Relaxed surfaces of Sn2GaBi (I-42d)

Miller indices refer to the conventional cell with roughly a = 6.4 Å, c = 12.9 Å. A slab's termination, or an adsorbate's site, needn't be the most stable one. Unless it was free, the lattice is the bulk crystal's, which may come from another functional.

A (001) slab (4 Bi, 4 Ga and 8 Sn atoms), relaxed in r2SCAN+rVV10 with the first 8 atoms held:
16
Lattice="6.4167 0 0 0 6.4167 0 0 0 25.7733" pbc="T T F"
Bi 0 0 10.462
Ga 3.208 3.208 10.462
Sn 1.864 1.604 12.079
Sn 4.552 4.813 12.079
Ga 3.208 0 13.695
Bi 0 3.208 13.695
Sn 4.813 1.344 15.311
Sn 1.604 5.073 15.311
Bi 2.684 0.504 7.026
Ga 0.758 2.423 7.856
Sn 4.718 1.786 8.78
Sn 1.767 4.746 8.792
Bi 2.992 3.062 16.914
Ga 6.149 5.911 17.015
Sn 0.32 1.963 17.827
Sn 5.053 4.206 18.811

A (112) slab (6 Bi, 6 Ga and 12 Sn atoms), relaxed in r2SCAN+rVV10 with the first 8 atoms held:
24
Lattice="7.8981 0 0 0 9.0746 0 0 0 22.9667" pbc="T T F"
Sn 2.732 4.353 10.944
Sn 6.681 6.99 10.944
Sn 2.521 0.184 11.245
Sn 6.47 2.085 11.245
Ga 0 0 12.023
Ga 3.949 2.269 12.023
Bi 0 4.537 12.023
Bi 3.949 6.806 12.023
Sn 5.511 0.009 6.904
Sn 1.562 2.259 6.904
Sn 5.396 4.814 8.112
Sn 1.447 6.529 8.112
Ga 2.807 4.25 8.239
Ga 6.756 7.093 8.239
Bi 6.843 2.279 8.341
Bi 2.894 9.064 8.341
Sn 7.895 0.035 14.68
Sn 3.946 2.233 14.68
Sn 0.058 4.55 14.985
Sn 4.007 6.793 14.985
Ga 5.295 4.466 15.14
Ga 1.346 6.877 15.14
Bi 5.341 0.075 16.119
Bi 1.392 2.193 16.119

A (312) slab (12 Bi, 12 Ga and 24 Sn atoms), relaxed in r2SCAN+rVV10 with the first 18 atoms held:
48
Lattice="7.8981 0 0 -2.5283 17.4078 0 0 0 25.9191" pbc="T T F"
Sn 2.56 4.186 10.945
Sn 5.456 12.441 11.102
Sn 3.902 8.346 11.259
Bi 1.342 1.987 12.476
Ga 2.685 6.339 12.476
Ga 4.027 10.691 12.476
Bi 5.37 15.043 12.476
Sn 1.507 11.45 12.724
Sn 2.638 16.059 12.881
Sn 0.164 6.907 13.038
Sn 6.509 2.812 13.195
Ga 5.291 0.804 14.412
Ga 6.634 5.156 14.412
Bi 0.078 9.508 14.412
Bi 1.421 13.86 14.412
Sn 4.113 5.916 14.66
Sn 5.245 10.525 14.817
Sn 2.771 1.372 14.974
Sn 2.209 2.652 8.267
Ga 1.542 5.232 8.482
Sn 3.797 6.839 8.489
Bi 3.932 12.542 8.564
Sn 6.615 5.5 8.674
Bi 2.784 9.635 8.738
Sn -0.217 9.942 8.681
Sn 5.004 1.024 8.87
Ga -0.107 1.188 8.945
Sn 1.633 13.881 9.751
Ga 1.474 16.461 10.446
Ga 0.08 11.894 10.498
Bi 5.454 3.429 10.55
Bi -1.124 7.792 10.568
Sn -1.216 17.004 10.676
Sn -1.324 14.715 15.192
Ga 5.567 12.59 16.407
Ga -1.363 17.266 16.449
Bi 2.977 3.893 16.528
Bi 4.396 8.217 16.525
Sn 6.473 0.414 16.733
Sn -0.13 4.583 16.778
Sn 3.033 13.342 16.849
Sn 1.378 9.071 17.052
Ga -0.667 7.214 17.206
Ga 1.092 11.677 17.667
Sn -0.018 15.604 18.006
Bi 5.736 2.945 18.077
Bi 2.851 15.747 18.518
Sn -0.994 12.962 18.688

A (113) slab (14 Bi, 14 Ga and 28 Sn atoms), relaxed in r2SCAN+rVV10 with the first 21 atoms held:
56
Lattice="9.0746 0 0 4.5373 18.7737 0 0 0 25.1329" pbc="T T F"
Sn 6.99 7.658 10.608
Bi 2.269 5.033 10.872
Ga 6.806 5.033 10.872
Sn 4.721 11.796 11.136
Sn 8.891 11.529 11.389
Bi 4.537 8.904 11.653
Ga 9.075 8.904 11.653
Sn 11.159 15.667 11.917
Sn 6.99 15.4 12.171
Ga 6.806 12.775 12.434
Bi 11.343 12.775 12.434
Sn 0.184 0.764 12.698
Sn 4.353 0.497 12.952
Bi 4.537 16.646 13.216
Ga 9.075 16.646 13.216
Sn 6.622 4.635 13.48
Sn 2.453 4.368 13.733
Ga 2.269 1.744 13.997
Bi 6.806 1.744 13.997
Sn 9.258 8.506 14.261
Sn 4.353 8.239 14.514
Sn 11.55 11.079 6.847
Sn 8.988 15.022 7.644
Bi 6.159 8.29 7.826
Ga 3.489 9.023 8.234
Sn 6.578 11.127 8.218
Sn 2.303 0.214 8.427
Bi 9.296 12.166 8.546
Ga 4.22 12.303 8.491
Sn 4.177 14.913 8.912
Ga 10.907 16.107 9.21
Sn 4.723 4.233 9.304
Bi 6.801 16.144 9.35
Sn 11.482 18.639 9.635
Ga 0.259 0.987 9.997
Bi 4.493 1.37 10.136
Sn 8.873 3.564 10.341
Sn 2.081 7.946 10.275
Ga 4.47 5.641 14.833
Bi 9.083 5.6 14.847
Sn 6.849 12.076 14.995
Ga 11.388 9.757 15.091
Sn 11.368 12.373 15.375
Ga 4.705 13.434 15.737
Bi 6.844 9.267 15.846
Sn 8.956 16.043 15.804
Sn 4.572 16.065 16.125
Ga 11.248 17.152 16.485
Sn 2.26 1.287 16.593
Bi 8.929 13.26 16.726
Sn 6.938 0.993 16.881
Sn 5.72 4.559 16.888
Ga 9.071 2.59 17.244
Bi 6.871 17.258 17.507
Sn 8.438 5.157 17.747
Bi 4.582 2.206 18.173

A (211) slab (8 Bi, 8 Ga and 16 Sn atoms), relaxed in r2SCAN+rVV10 with the first 13 atoms held:
32
Lattice="7.8981 0 0 0.0783 12.03 0 0 0 25.2021" pbc="T T F"
Sn 3.902 8.665 10.845
Bi 5.291 3.44 10.968
Sn 2.56 4.508 11.205
Ga 4.027 11.174 11.669
Sn 1.507 11.964 11.792
Ga 2.685 6.879 12.369
Sn 0.164 7.53 12.833
Bi 1.342 2.584 13.07
Sn 6.509 3.514 13.647
Bi 0.078 10.319 13.77
Sn 5.245 11.387 14.007
Ga 6.634 6.023 14.47
Sn 4.113 6.813 14.593
Bi 3.801 0.233 7.431
Bi 3.102 9.198 8.017
Sn 1.627 1.809 8.497
Sn 3.58 6.052 8.534
Ga 1.356 4.461 8.656
Sn 6.479 4.999 8.675
Sn 0.489 9.74 9.141
Ga 7.743 0.235 9.581
Sn 5.184 0.674 9.968
Bi 6.663 7.609 10.229
Ga 5.528 1.657 15.289
Sn 2.95 2.376 15.592
Bi 4.417 9.379 16.052
Ga 7.204 8.143 16.166
Sn 0.147 4.756 16.392
Sn 1.444 10.097 16.412
Ga 1.007 0.77 16.646
Bi 3.01 5.093 16.779
Sn 6.901 2.296 17.493

A (323) slab (14 Bi, 14 Ga and 28 Sn atoms), relaxed in r2SCAN+rVV10 with the first 21 atoms held:
56
Lattice="12.0303 0 0 -5.2366 13.4507 0 0 0 25.6357" pbc="T T F"
Sn 3.505 2.231 10.998
Bi -2.644 12.884 11.003
Sn -0.66 3.592 11.076
Bi 10.319 0.864 11.415
Sn 6.789 4.792 11.42
Ga 6.015 2.296 11.826
Ga 1.711 3.727 12.237
Sn 2.346 6.293 12.165
Bi 9.438 5.159 12.648
Sn -1.68 7.957 12.643
Sn 6.185 9.318 12.721
Bi 5.134 6.59 13.06
Sn 1.603 10.518 13.065
Ga 0.83 8.022 13.471
Sn -2.839 12.019 13.81
Ga -3.474 9.453 13.882
Sn 10.401 0.232 14.288
Bi 4.252 10.885 14.293
Sn 6.236 1.594 14.366
Sn 1.655 2.793 14.71
Bi -0.051 12.316 14.705
Sn 4.319 5.369 7.487
Bi 8.478 1.169 7.635
Sn 0.017 7.299 7.832
Sn 0.837 2.881 7.973
Bi 3.694 2.478 8.062
Ga 11.172 0.832 8.204
Sn 8.849 3.97 8.287
Ga -0.724 4.881 8.563
Ga 6.678 5.422 8.79
Sn -0.877 11.438 9.122
Bi 2.593 7.014 9.334
Sn 7.507 7.911 9.29
Bi -1.728 8.671 9.795
Sn 3.33 9.793 9.811
Sn 6.745 12.383 9.83
Ga 5.937 9.869 10.115
Sn 7.559 0.618 10.409
Ga 1.445 11.513 10.538
Ga 0.869 0.331 15.098
Sn 9.43 4.036 15.485
Ga 8.533 1.444 15.71
Sn 5.026 5.774 15.911
Sn 0.726 7.211 15.992
Ga 7.674 5.966 16.116
Bi 4.236 2.918 16.162
Sn 8.435 8.495 16.331
Ga 3.274 7.808 16.602
Bi 0.097 4.399 16.67
Sn 4.08 10.416 17.166
Sn -3.858 12.366 17.284
Sn -1.1 11.406 17.411
Ga 1.241 12.55 17.767
Bi -1.104 8.521 17.886
Sn 3.697 13.384 18.01
Bi 6.813 10.019 18.279

A (310) slab (12 Bi, 12 Ga and 24 Sn atoms), relaxed in r2SCAN+rVV10 with the first 20 atoms held:
48
Lattice="12.0303 0 0 -5.0824 10.904 0 0 0 26.5526" pbc="T T F"
Sn 5.82 2.041 11.206
Bi 0.881 3.271 11.288
Ga 4.355 8.723 11.288
Sn -2.32 7.228 11.371
Sn 1.845 8.406 12.056
Ga 5.185 4.362 12.303
Bi -3.371 9.814 12.303
Sn 10.263 3.043 12.55
Sn 5.871 9.674 13.235
Bi 6.015 0 13.317
Ga -2.541 5.452 13.317
Sn 2.814 3.956 13.4
Sn 6.979 5.135 14.085
Ga 10.319 1.09 14.332
Bi 1.763 6.542 14.332
Sn -1.716 10.676 14.579
Ga 2.593 2.181 15.347
Sn -1.025 6.402 15.264
Bi 6.067 7.633 15.347
Sn 7.947 0.685 15.429
Bi 2.849 9.01 7.162
Ga -1.25 3.209 7.932
Sn 8.08 4.209 7.914
Sn 5.238 3.493 8.098
Bi 3.4 5.914 8.156
Sn 0.52 9.599 8.747
Sn 0.595 5.196 9.043
Ga 6.999 9.892 9.013
Ga 4.449 1.08 9.089
Bi 7.726 7.039 9.15
Sn 4.352 10.386 9.232
Sn 1.89 0.764 9.963
Bi 8.636 2.243 10.184
Ga 0.04 7.505 10.264
Sn 5.176 6.332 10.502
Sn 0.069 1.92 16.109
Bi 7.006 3.301 16.414
Ga -1.901 8.666 16.416
Sn 3.413 7.189 16.679
Sn 4.372 2.25 17.365
Bi -0.373 4.501 17.468
Ga 2.583 9.683 17.484
Sn -0.023 10.226 17.513
Ga 2.661 4.518 17.652
Sn 7.803 8.25 17.694
Sn 9.453 0.546 18.349
Bi 0.276 0.168 18.483
Sn 9.008 3.445 18.695

A (323) slab (14 Bi, 14 Ga and 28 Sn atoms), relaxed in r2SCAN+rVV10 with the first 21 atoms held:
56
Lattice="12.0303 0 0 -5.2366 13.4507 0 0 0 25.569" pbc="T T F"
Sn -0.712 11.317 10.598
Bi -1.763 8.589 10.937
Sn 6.737 12.516 10.942
Ga 5.964 10.021 11.348
Sn 7.531 0.567 11.687
Ga 1.66 11.452 11.759
Sn 3.505 2.231 12.165
Sn -0.66 3.592 12.243
Bi -2.644 12.884 12.17
Bi 10.319 0.864 12.582
Sn 6.789 4.792 12.587
Ga 6.015 2.296 12.993
Sn 2.346 6.293 13.332
Ga 1.711 3.727 13.404
Bi 9.438 5.159 13.815
Sn -1.68 7.957 13.81
Sn 6.185 9.318 13.888
Bi 5.134 6.59 14.227
Sn 1.603 10.518 14.232
Ga 0.83 8.022 14.638
Sn -2.839 12.019 14.977
Sn 4.339 13.111 7.036
Sn 5.193 1.349 7.314
Bi 6.998 9.305 7.277
Bi 4.043 10.181 7.571
Sn -3.642 11.758 7.876
Ga -1.183 12.591 8.307
Ga 11.797 0.087 8.439
Sn 4.361 5.688 8.662
Bi 7.796 1.268 8.856
Sn 0.595 2.517 8.976
Sn 0.003 7.102 9.042
Bi 3.489 2.866 9.28
Sn 8.641 4.041 9.4
Ga -0.8 4.622 9.726
Ga 6.681 5.715 10.038
Sn 7.466 8.309 10.037
Sn 3.486 10.009 10.441
Bi 2.586 7.172 10.536
Ga -3.441 9.465 15.052
Sn 10.24 0.108 15.464
Sn 5.861 1.396 15.494
Bi 4.225 10.707 15.6
Ga 0.794 0.519 15.753
Sn 1.679 2.996 15.941
Ga 8.386 1.888 16.139
Bi -0.076 12.069 16.135
Sn 9.472 4.291 16.65
Sn 5.11 5.423 16.97
Sn 1.225 6.983 16.992
Ga 7.645 6.114 17.229
Sn 7.371 8.754 17.224
Bi 4.157 2.735 17.456
Ga 3.703 7.568 17.696
Bi 0.098 4.477 17.948
Sn 4.931 9.849 18.423

A (312) slab (12 Bi, 12 Ga and 24 Sn atoms), relaxed in r2SCAN+rVV10 with the first 16 atoms held:
48
Lattice="7.8981 0 0 -2.5283 17.4078 0 0 0 24.8594" pbc="T T F"
Bi 1.342 1.987 11.102
Ga 2.685 6.339 11.102
Ga 4.027 10.691 11.102
Bi 5.37 15.043 11.102
Sn 1.507 11.45 11.351
Sn 2.638 16.059 11.508
Sn 0.164 6.907 11.664
Sn 6.509 2.812 11.821
Ga 5.291 0.804 13.038
Ga 6.634 5.156 13.038
Bi 0.078 9.508 13.038
Bi 1.421 13.86 13.038
Sn 4.113 5.916 13.287
Sn 5.245 10.525 13.444
Sn 2.771 1.372 13.6
Sn -1.311 14.685 13.757
Sn 6.217 5.283 7.034
Sn 5.048 0.808 7.121
Bi 3.041 9.376 7.115
Bi 3.854 12.363 7.056
Ga 0.62 4.546 8.036
Ga 7.369 0.186 8.127
Sn 0.388 9.751 8.152
Sn 1.649 13.785 8.291
Bi 5.43 3.125 9.047
Ga 1.779 16.362 8.989
Bi 6.652 7.479 9.108
Ga -0.093 12.096 9.232
Sn -0.883 16.907 9.449
Sn 2.69 4.149 9.617
Sn 5.246 12.477 9.667
Sn 3.847 8.417 9.82
Bi 2.577 3.993 14.945
Ga -1.278 17.013 14.969
Bi 4.308 8.26 15.096
Ga 5.488 12.613 15.054
Sn 6.693 0.518 15.277
Sn -0.216 4.953 15.464
Sn 1.552 9.175 15.615
Sn 2.943 13.416 15.551
Ga 1.007 11.72 16.33
Sn 3.251 0.131 16.6
Ga 6.465 9.194 16.812
Bi 3.066 15.913 17.135
Bi 6.765 2.737 17.171
Sn 0.258 7.158 17.261
Sn -1.397 11.835 17.42
Sn 3.785 2.884 17.457

A (101) slab (12 Bi, 12 Ga and 24 Sn atoms), relaxed in r2SCAN+rVV10:
48
Lattice="6.4167 0 0 0 14.4341 0 0 0 31.7033" pbc="T T F"
Sn 5.472 12.985 7.27
Sn 4.937 8.08 8.249
Ga 5.949 10.581 8.435
Sn 1.119 0.485 8.491
Ga 2.212 3.014 8.831
Bi 0.37 5.357 8.994
Bi 3.394 13.185 9.431
Sn 4.595 3.696 10.113
Sn 1.588 10.918 10.088
Bi 3.311 8.596 10.7
Bi 6.313 1.44 11.006
Sn 1.543 6.309 11.559
Sn 4.792 13.573 11.976
Ga 0.077 11.558 12.209
Ga 3.266 4.445 12.28
Sn 5.11 9.397 12.901
Sn 1.938 2.258 12.991
Ga 0.064 7.229 13.553
Ga 3.187 0.071 13.849
Sn 4.888 5.212 14.187
Sn 1.568 12.446 14.22
Bi 0.055 2.926 15.149
Bi 3.235 10.171 15.054
Sn 1.385 7.976 15.722
Sn 4.594 0.796 15.981
Bi 3.264 5.846 16.554
Bi 0.027 13.035 16.65
Sn 1.679 3.56 17.516
Sn 4.777 10.76 17.483
Ga 6.395 8.701 17.854
Ga 3.273 1.543 18.15
Sn 5.146 6.514 18.713
Sn 1.901 13.81 18.803
Ga 0.058 4.327 19.424
Ga 3.285 11.649 19.494
Sn 1.583 9.634 19.727
Sn 4.752 2.463 20.144
Bi 3.105 7.332 20.697
Bi 0.103 0.176 21.003
Sn 1.386 5.076 21.59
Sn 4.796 12.288 21.615
Bi 0.186 10.021 22.272
Bi 3.578 3.414 22.709
Ga 5.42 5.758 22.873
Sn 4.328 8.287 23.212
Ga 2.74 12.625 23.268
Sn 1.729 0.692 23.455
Sn 2.264 10.221 24.433
